Relaxed crystal structures

LuAuTe2 (P3m1), relaxed in r2SCAN+rVV10:
{"group": "P3m1", "cell": {"a": 4.435, "c": 6.985}, "sites": [["Lu", "1a", 0, 0, 0], ["Te", "1b", "1/3", "2/3", 0.2263], ["Te", "1c", "2/3", "1/3", 0.7525], ["Au", "1b", "1/3", "2/3", 0.6141]]}

LuAuTe2 (C2/m), relaxed in r2SCAN+rVV10:
{"group": "C2/m", "cell": {"a": 7.606, "b": 4.372, "c": 8.71, "beta": 105.88}, "sites": [["Lu", "2a", 0, 0, 0], ["Au", "2d", 0, 0.5, 0.5], ["Te", "4i", 0.3934, 0, 0.1948]]}

LuAuTe2 (P-3m1), relaxed in r2SCAN+rVV10:
{"group": "P-3m1", "cell": {"a": 4.314, "c": 6.719}, "sites": [["Lu", "1a", 0, 0, 0], ["Au", "1b", 0, 0, 0.5], ["Te", "2d", "1/3", "2/3", 0.2569]]}

LuAuTe2 (R-3m), relaxed in r2SCAN+rVV10:
{"group": "R-3m", "cell": {"a": 4.32, "c": 20.452}, "sites": [["Au", "3a", 0, 0, 0], ["Lu", "3b", 0, 0, 0.5], ["Te", "6c", 0, 0, 0.2519]]}
